Relaxed structures from a DFT study of cyclo[CH2CH2CH2CH2CH2] adsorbed on Si-terminated ZrSi2(021) (axes c < a < b)

They can include metastable forms and reference structures, such as a clean host or a free molecule. Learned potentials proposed many of the starting structures, and made any amorphous part.

A slab (C5H10Si36Zr18), relaxed in rev-vdW-DF2 with the first 30 atoms held:
69
Lattice="9.9472 0 0 -3.7619 9.2084 0 0 0 27.5" pbc="T T F"
Si 2.498 0.55 6
Si 4.559 3.619 6
Si 6.621 6.689 6
Si 7.399 1.712 6.352
Si -0.487 4.781 6.352
Si 1.575 7.851 6.352
Zr 9.669 0.187 7.045
Zr 1.783 3.256 7.045
Zr 3.845 6.326 7.045
Zr 4.782 1.242 7.301
Zr 6.844 4.311 7.301
Zr -1.041 7.381 7.301
Si -0.833 2.787 7.993
Si 1.229 5.856 7.993
Si 3.291 8.926 7.993
Si 2.007 0.879 8.345
Si 4.068 3.949 8.345
Si 6.13 7.018 8.345
Si 5.917 2.707 9.291
Si -1.969 5.777 9.291
Si 0.093 8.846 9.291
Si 8.756 0.8 9.642
Si 0.871 3.869 9.642
Si 2.932 6.939 9.642
Zr 3.141 2.345 10.335
Zr 5.202 5.414 10.335
Zr -2.683 8.484 10.335
Zr 6.14 0.33 10.591
Zr 8.202 3.4 10.591
Zr 0.316 6.469 10.591
Si 0.514 1.881 11.282
Si 2.576 4.951 11.284
Si 4.638 8.021 11.279
Si 5.395 3.058 11.663
Si -2.49 6.128 11.662
Si -0.429 9.196 11.664
Si 7.224 1.83 12.596
Si -0.659 4.898 12.59
Si 1.4 7.966 12.596
Si 2.257 2.937 13.006
Si 4.321 6.011 13.001
Si -3.567 9.072 13.002
Zr 4.559 1.393 13.638
Zr 6.62 4.461 13.637
Zr -1.263 7.53 13.642
Zr -0.394 2.492 13.876
Zr 1.666 5.561 13.888
Zr 3.729 8.632 13.871
Si 1.816 0.997 14.516
Si 3.892 4.075 14.507
Si 5.936 7.146 14.535
Si 7.023 1.963 14.935
Si -0.874 5.035 14.921
Si 1.201 8.11 14.934
H 1.746 5.215 16.672
H 0.391 2.797 16.892
H 2.626 2.273 17.15
H 3.789 4.305 17.624
H -0.433 4.883 17.788
C 1.763 5.154 17.784
C 0.711 2.994 17.934
C 2.241 2.774 18.054
C 2.867 4.182 18.214
H 1.9 6.18 18.157
C 0.477 4.477 18.263
H 0.126 2.316 18.573
H 2.495 2.124 18.904
H 3.128 4.37 19.268
H 0.366 4.621 19.351

A slab (C5H10Si36Zr18), relaxed in rev-vdW-DF2 with the first 30 atoms held:
69
Lattice="9.9472 0 0 -3.7619 9.2084 0 0 0 27.5" pbc="T T F"
Si 2.498 0.55 6
Si 4.559 3.619 6
Si 6.621 6.689 6
Si 7.399 1.712 6.352
Si -0.487 4.781 6.352
Si 1.575 7.851 6.352
Zr 9.669 0.187 7.045
Zr 1.783 3.256 7.045
Zr 3.845 6.326 7.045
Zr 4.782 1.242 7.301
Zr 6.844 4.311 7.301
Zr -1.041 7.381 7.301
Si -0.833 2.787 7.993
Si 1.229 5.856 7.993
Si 3.291 8.926 7.993
Si 2.007 0.879 8.345
Si 4.068 3.949 8.345
Si 6.13 7.018 8.345
Si 5.917 2.707 9.291
Si -1.969 5.777 9.291
Si 0.093 8.846 9.291
Si 8.756 0.8 9.642
Si 0.871 3.869 9.642
Si 2.932 6.939 9.642
Zr 3.141 2.345 10.335
Zr 5.202 5.414 10.335
Zr -2.683 8.484 10.335
Zr 6.14 0.33 10.591
Zr 8.202 3.4 10.591
Zr 0.316 6.469 10.591
Si 0.516 1.883 11.277
Si 2.576 4.95 11.278
Si 4.637 8.021 11.276
Si 5.389 3.058 11.671
Si -2.492 6.128 11.665
Si -0.431 9.202 11.67
Si 7.219 1.831 12.595
Si -0.665 4.901 12.596
Si 1.396 7.971 12.594
Si 2.26 2.937 13.011
Si 4.321 6.012 12.993
Si -3.574 9.072 12.987
Zr 6.62 4.461 13.644
Zr -1.266 7.533 13.644
Zr 4.559 1.391 13.664
Zr -0.395 2.491 13.863
Zr 1.668 5.561 13.865
Zr 3.727 8.632 13.871
Si 1.793 0.985 14.508
Si 3.888 4.101 14.518
Si 5.939 7.149 14.525
Si 7.034 1.964 14.934
Si -0.857 5.03 14.936
Si 1.203 8.092 14.932
H 4.125 1.57 16.487
H 1.959 3.07 16.953
H -0.972 8.991 17.268
C 4.129 1.494 17.599
H 4.223 3.701 17.663
H 0.888 1.105 17.817
H 5.14 1.165 17.883
C 3.016 0.528 18.049
C 2.207 2.859 18.009
C 3.731 2.857 18.173
C 1.784 1.421 18.372
H 1.701 3.623 18.619
H -0.428 9.171 18.939
H 4.003 2.909 19.241
H 1.539 1.357 19.443

A slab (C5H10Si36Zr18), relaxed in rev-vdW-DF2 with the first 30 atoms held:
69
Lattice="9.9472 0 0 -3.7619 9.2084 0 0 0 27.5" pbc="T T F"
Si 2.498 0.55 6
Si 4.559 3.619 6
Si 6.621 6.689 6
Si 7.399 1.712 6.352
Si -0.487 4.781 6.352
Si 1.575 7.851 6.352
Zr 9.669 0.187 7.045
Zr 1.783 3.256 7.045
Zr 3.845 6.326 7.045
Zr 4.782 1.242 7.301
Zr 6.844 4.311 7.301
Zr -1.041 7.381 7.301
Si -0.833 2.787 7.993
Si 1.229 5.856 7.993
Si 3.291 8.926 7.993
Si 2.007 0.879 8.345
Si 4.068 3.949 8.345
Si 6.13 7.018 8.345
Si 5.917 2.707 9.291
Si -1.969 5.777 9.291
Si 0.093 8.846 9.291
Si 8.756 0.8 9.642
Si 0.871 3.869 9.642
Si 2.932 6.939 9.642
Zr 3.141 2.345 10.335
Zr 5.202 5.414 10.335
Zr -2.683 8.484 10.335
Zr 6.14 0.33 10.591
Zr 8.202 3.4 10.591
Zr 0.316 6.469 10.591
Si 0.514 1.881 11.281
Si 2.576 4.951 11.284
Si 4.639 8.021 11.279
Si 5.395 3.058 11.662
Si -2.489 6.128 11.663
Si -0.429 9.195 11.664
Si 7.223 1.831 12.596
Si -0.658 4.898 12.592
Si 1.401 7.967 12.595
Si 2.255 2.935 13.004
Si 4.322 6.014 12.998
Si -3.564 9.073 13.006
Zr 4.559 1.393 13.637
Zr 6.62 4.462 13.637
Zr -1.26 7.529 13.644
Zr -0.394 2.491 13.873
Zr 1.669 5.562 13.891
Zr 3.73 8.633 13.871
Si 1.816 1.002 14.524
Si 3.896 4.074 14.494
Si 5.935 7.144 14.535
Si 7.024 1.964 14.935
Si -0.871 5.031 14.926
Si 1.202 8.114 14.931
H 1.838 5.347 16.607
H 0.626 2.859 17.015
H 2.908 2.53 17.135
H 3.977 4.631 17.528
C 1.902 5.348 17.72
H -0.269 4.945 17.833
C 0.995 3.137 18.02
H 1.989 6.4 18.03
C 2.543 3.021 18.054
C 3.08 4.469 18.149
C 0.683 4.62 18.286
H 0.5 2.464 18.733
H 2.891 2.406 18.897
H 3.356 4.712 19.188
H 0.609 4.814 19.37

A slab (C5H10Si36Zr18), relaxed in rev-vdW-DF2 with the first 30 atoms held:
69
Lattice="9.9472 0 0 -3.7619 9.2084 0 0 0 27.5" pbc="T T F"
Si 2.498 0.55 6
Si 4.559 3.619 6
Si 6.621 6.689 6
Si 7.399 1.712 6.352
Si -0.487 4.781 6.352
Si 1.575 7.851 6.352
Zr 9.669 0.187 7.045
Zr 1.783 3.256 7.045
Zr 3.845 6.326 7.045
Zr 4.782 1.242 7.301
Zr 6.844 4.311 7.301
Zr -1.041 7.381 7.301
Si -0.833 2.787 7.993
Si 1.229 5.856 7.993
Si 3.291 8.926 7.993
Si 2.007 0.879 8.345
Si 4.068 3.949 8.345
Si 6.13 7.018 8.345
Si 5.917 2.707 9.291
Si -1.969 5.777 9.291
Si 0.093 8.846 9.291
Si 8.756 0.8 9.642
Si 0.871 3.869 9.642
Si 2.932 6.939 9.642
Zr 3.141 2.345 10.335
Zr 5.202 5.414 10.335
Zr -2.683 8.484 10.335
Zr 6.14 0.33 10.591
Zr 8.202 3.4 10.591
Zr 0.316 6.469 10.591
Si 0.514 1.88 11.278
Si 2.576 4.951 11.276
Si 4.639 8.022 11.277
Si 5.393 3.059 11.665
Si -2.493 6.133 11.67
Si -0.435 9.197 11.67
Si 7.221 1.832 12.596
Si -0.666 4.902 12.595
Si 1.395 7.971 12.595
Si 2.259 2.944 12.992
Si 4.312 6.003 12.988
Si -3.563 9.076 13.011
Zr 4.558 1.392 13.644
Zr 6.62 4.464 13.644
Zr -1.264 7.531 13.663
Zr -0.393 2.492 13.865
Zr 1.665 5.563 13.871
Zr 3.729 8.63 13.863
Si 1.828 1.033 14.516
Si 3.877 4.079 14.525
Si 5.917 7.125 14.51
Si 7.028 1.961 14.936
Si -0.86 5.024 14.934
Si 1.21 8.104 14.934
H -1.697 7.745 16.495
H 9.863 0.069 16.936
H 6.889 5.984 17.288
H 2.183 0.679 17.649
C -1.699 7.682 17.608
H 5.001 7.334 17.814
H -0.693 7.344 17.9
C -3.607 9.074 17.996
C 7.121 6.734 18.062
C -2.083 9.055 18.166
C 5.899 7.645 18.37
H 9.604 0.642 18.595
H -2.52 6.174 18.959
H -1.815 9.115 19.235
H 5.648 7.595 19.441

A slab (C5H10Si36Zr18), relaxed in rev-vdW-DF2 with the first 30 atoms held:
69
Lattice="9.9472 0 0 -3.7619 9.2084 0 0 0 27.5" pbc="T T F"
Si 2.498 0.55 6
Si 4.559 3.619 6
Si 6.621 6.689 6
Si 7.399 1.712 6.352
Si -0.487 4.781 6.352
Si 1.575 7.851 6.352
Zr 9.669 0.187 7.045
Zr 1.783 3.256 7.045
Zr 3.845 6.326 7.045
Zr 4.782 1.242 7.301
Zr 6.844 4.311 7.301
Zr -1.041 7.381 7.301
Si -0.833 2.787 7.993
Si 1.229 5.856 7.993
Si 3.291 8.926 7.993
Si 2.007 0.879 8.345
Si 4.068 3.949 8.345
Si 6.13 7.018 8.345
Si 5.917 2.707 9.291
Si -1.969 5.777 9.291
Si 0.093 8.846 9.291
Si 8.756 0.8 9.642
Si 0.871 3.869 9.642
Si 2.932 6.939 9.642
Zr 3.141 2.345 10.335
Zr 5.202 5.414 10.335
Zr -2.683 8.484 10.335
Zr 6.14 0.33 10.591
Zr 8.202 3.4 10.591
Zr 0.316 6.469 10.591
Si 0.514 1.881 11.277
Si 2.577 4.952 11.277
Si 4.637 8.019 11.278
Si 5.393 3.063 11.67
Si -2.496 6.127 11.671
Si -0.43 9.197 11.665
Si 7.222 1.832 12.592
Si -0.666 4.901 12.595
Si 1.398 7.97 12.596
Si 2.251 2.934 12.988
Si 4.326 6.007 13.012
Si -3.564 9.082 12.994
Zr 4.558 1.394 13.644
Zr -1.266 7.531 13.645
Zr 6.622 4.459 13.663
Zr -0.395 2.493 13.871
Zr 1.669 5.561 13.864
Zr 3.73 8.631 13.866
Si 1.816 1.011 14.527
Si 3.856 4.058 14.509
Si 5.95 7.173 14.524
Si 7.029 1.953 14.93
Si -0.851 5.034 14.934
Si 1.204 8.101 14.936
H 6.208 4.639 16.498
H 4.893 2.424 17.213
H 4.295 5.889 17.184
C 6.188 4.846 17.592
H 3.108 3.896 17.741
H 6.978 5.591 17.78
H 7.19 2.905 17.929
C 4.782 5.324 17.995
C 4.994 2.869 18.22
C 6.376 3.524 18.34
C 3.995 4.037 18.377
H 4.829 2.062 18.948
H 4.851 6.005 18.857
H 6.617 3.723 19.399
H 3.637 4.101 19.415
